Relaxed structures: P-3m1 MgCl2(0001) on Fm-3m LiCl(100)

6 cells of MgCl2(0001) on 5 of LiCl(100), with [11-20] along [011]; the film is strained by −0.6% and −4.3% in the plane and +3.0% along its normal. The learned potential PET-MAD placed the film on the substrate, for up to three pairs of terminations. DFT then relaxed up to 6 Å on each side of the interface, with the rest of the substrate held and the rest of the film rigid, and the same atoms of each slab alone.

The interface (88 Cl, 40 Li and 24 Mg atoms), relaxed in r2SCAN+rVV10:
152
Lattice="3.5939 0 0 0 17.9696 0 0 0 56" pbc="T T F"
Cl 0.003 3.591 7.07
Cl 0.003 7.185 7.07
Cl 0.003 10.779 7.07
Cl 0.003 14.373 7.07
Cl 0.003 17.967 7.07
Li 1.8 1.8 7.246
Li 1.8 5.394 7.246
Li 1.8 8.988 7.246
Li 1.8 12.582 7.246
Li 1.8 16.176 7.246
Li 0.009 0.006 9.611
Li 0.009 3.6 9.611
Li 0.009 7.194 9.611
Li 0.009 10.788 9.611
Li 0.009 14.382 9.611
Cl 1.797 1.794 9.677
Cl 1.797 5.388 9.677
Cl 1.797 8.982 9.677
Cl 1.797 12.576 9.677
Cl 1.797 16.17 9.677
Cl 0 0 12.195
Li 1.797 1.797 12.195
Cl 0 3.594 12.195
Li 1.797 5.391 12.195
Cl 0 7.188 12.195
Li 1.797 8.985 12.195
Cl 0 10.782 12.195
Li 1.797 12.579 12.195
Cl 0 14.376 12.195
Li 1.797 16.173 12.195
Li 0 0 14.736
Cl 1.797 1.797 14.736
Li 0 3.594 14.736
Cl 1.797 5.391 14.736
Li 0 7.188 14.736
Cl 1.797 8.985 14.736
Li 0 10.782 14.736
Cl 1.797 12.579 14.736
Li 0 14.376 14.736
Cl 1.797 16.173 14.736
Cl 0 0 17.278
Li 1.797 1.797 17.278
Cl 0 3.594 17.278
Li 1.797 5.391 17.278
Cl 0 7.188 17.278
Li 1.797 8.985 17.278
Cl 0 10.782 17.278
Li 1.797 12.579 17.278
Cl 0 14.376 17.278
Li 1.797 16.173 17.278
Li 0 0 19.819
Cl 1.797 1.797 19.819
Li 0 3.594 19.819
Cl 1.797 5.391 19.819
Li 0 7.188 19.819
Cl 1.797 8.985 19.819
Li 0 10.782 19.819
Cl 1.797 12.579 19.819
Li 0 14.376 19.819
Cl 1.797 16.173 19.819
Cl 3.592 0.001 22.35
Cl 0.001 3.591 22.349
Cl 0.001 7.195 22.349
Cl 0.006 14.377 22.347
Li 1.794 1.796 22.4
Li 1.802 5.394 22.394
Li 1.793 8.993 22.4
Cl 3.592 10.785 22.352
Li 1.801 12.586 22.398
Li 1.8 16.171 22.396
Li 3.587 3.592 24.776
Li 3.589 7.199 24.776
Li 0.001 10.793 24.781
Li 0.002 14.381 24.784
Li 3.588 17.967 24.777
Cl 1.825 5.394 24.923
Cl 1.808 12.59 24.939
Cl 1.809 16.167 24.936
Cl 1.77 1.79 24.951
Cl 1.772 8.997 24.953
Cl 1.153 11.329 28.244
Cl 2.968 14.371 28.181
Cl 1.153 17.401 28.235
Cl 2.968 2.42 28.315
Cl 2.969 8.338 28.325
Cl 1.153 5.374 28.374
Mg 1.164 13.374 29.588
Mg 2.957 16.38 29.609
Mg 1.163 1.407 29.691
Mg 2.958 10.375 29.673
Mg 2.957 4.395 29.768
Mg 1.165 7.384 29.752
Cl 2.958 12.417 31.018
Cl 1.163 15.378 31.001
Cl 2.957 0.387 31.069
Cl 1.165 9.423 31.105
Cl 1.164 3.383 31.151
Cl 2.959 6.409 31.166
Cl 2.965 2.485 34.202
Cl 1.168 5.48 34.202
Cl 2.965 8.475 34.202
Cl 1.168 11.47 34.202
Cl 2.965 14.464 34.202
Cl 1.168 17.459 34.202
Mg 1.168 1.499 35.605
Mg 2.965 4.494 35.605
Mg 1.168 7.489 35.605
Mg 2.965 10.484 35.605
Mg 1.168 13.479 35.605
Mg 2.965 16.474 35.605
Cl 2.964 0.512 37.007
Cl 1.167 3.507 37.007
Cl 2.964 6.502 37.007
Cl 1.167 9.497 37.007
Cl 2.964 12.492 37.007
Cl 1.167 15.487 37.007
Cl 2.965 2.485 40.222
Cl 1.168 5.48 40.222
Cl 2.965 8.475 40.222
Cl 1.168 11.47 40.222
Cl 2.965 14.464 40.222
Cl 1.168 17.459 40.222
Mg 1.168 1.499 41.625
Mg 2.965 4.494 41.625
Mg 1.168 7.489 41.625
Mg 2.965 10.484 41.625
Mg 1.168 13.479 41.625
Mg 2.965 16.474 41.625
Cl 2.964 0.512 43.027
Cl 1.167 3.507 43.027
Cl 2.964 6.502 43.027
Cl 1.167 9.497 43.027
Cl 2.964 12.492 43.027
Cl 1.167 15.487 43.027
Cl 2.963 2.558 46.14
Cl 1.166 5.553 46.14
Cl 2.963 8.548 46.14
Cl 1.166 11.543 46.14
Cl 2.963 14.538 46.14
Cl 1.166 17.533 46.14
Mg 1.164 1.574 47.538
Mg 2.961 4.569 47.538
Mg 1.164 7.564 47.538
Mg 2.961 10.559 47.538
Mg 1.164 13.553 47.538
Mg 2.961 16.548 47.538
Cl 2.962 0.586 48.946
Cl 1.165 3.581 48.946
Cl 2.962 6.576 48.946
Cl 1.165 9.571 48.946
Cl 2.962 12.566 48.946
Cl 1.165 15.561 48.946

The strained slab of P-3m1 MgCl2(0001) alone (48 Cl and 24 Mg atoms), relaxed in r2SCAN+rVV10:
72
Lattice="3.5939 0 0 0 17.9696 0 0 0 34.56" pbc="T T F"
Cl 2.973 2.4 6.957
Cl 1.176 5.395 6.959
Cl 2.974 8.389 6.957
Cl 1.175 11.385 6.957
Cl 2.973 14.379 6.958
Cl 1.175 17.374 6.957
Mg 1.174 1.416 8.366
Mg 2.971 4.41 8.367
Mg 1.175 7.406 8.366
Mg 2.97 10.4 8.367
Mg 1.174 13.395 8.367
Mg 2.971 16.39 8.367
Cl 2.973 0.431 9.765
Cl 1.175 3.423 9.766
Cl 2.973 6.418 9.765
Cl 1.174 9.413 9.766
Cl 2.973 12.408 9.766
Cl 1.175 15.403 9.765
Cl 2.974 2.484 12.86
Cl 1.177 5.479 12.86
Cl 2.974 8.474 12.86
Cl 1.177 11.469 12.86
Cl 2.974 14.464 12.86
Cl 1.177 17.459 12.86
Mg 1.177 1.498 14.263
Mg 2.974 4.493 14.263
Mg 1.177 7.488 14.263
Mg 2.974 10.483 14.263
Mg 1.177 13.478 14.263
Mg 2.974 16.473 14.263
Cl 2.974 0.511 15.665
Cl 1.177 3.506 15.665
Cl 2.974 6.501 15.665
Cl 1.177 9.496 15.665
Cl 2.974 12.491 15.665
Cl 1.177 15.486 15.665
Cl 2.974 2.484 18.88
Cl 1.177 5.479 18.88
Cl 2.974 8.474 18.88
Cl 1.177 11.469 18.88
Cl 2.974 14.464 18.88
Cl 1.177 17.459 18.88
Mg 1.177 1.498 20.283
Mg 2.974 4.493 20.283
Mg 1.177 7.488 20.283
Mg 2.974 10.483 20.283
Mg 1.177 13.478 20.283
Mg 2.974 16.473 20.283
Cl 2.974 0.511 21.685
Cl 1.177 3.506 21.685
Cl 2.974 6.501 21.685
Cl 1.177 9.496 21.685
Cl 2.974 12.491 21.685
Cl 1.177 15.486 21.685
Cl 2.972 2.557 24.798
Cl 1.175 5.552 24.798
Cl 2.972 8.547 24.798
Cl 1.175 11.542 24.798
Cl 2.972 14.537 24.798
Cl 1.175 17.532 24.798
Mg 1.173 1.573 26.196
Mg 2.97 4.568 26.196
Mg 1.173 7.563 26.196
Mg 2.97 10.558 26.196
Mg 1.173 13.553 26.196
Mg 2.97 16.547 26.196
Cl 2.971 0.585 27.603
Cl 1.174 3.58 27.603
Cl 2.971 6.575 27.603
Cl 1.174 9.57 27.603
Cl 2.971 12.565 27.603
Cl 1.174 15.56 27.603
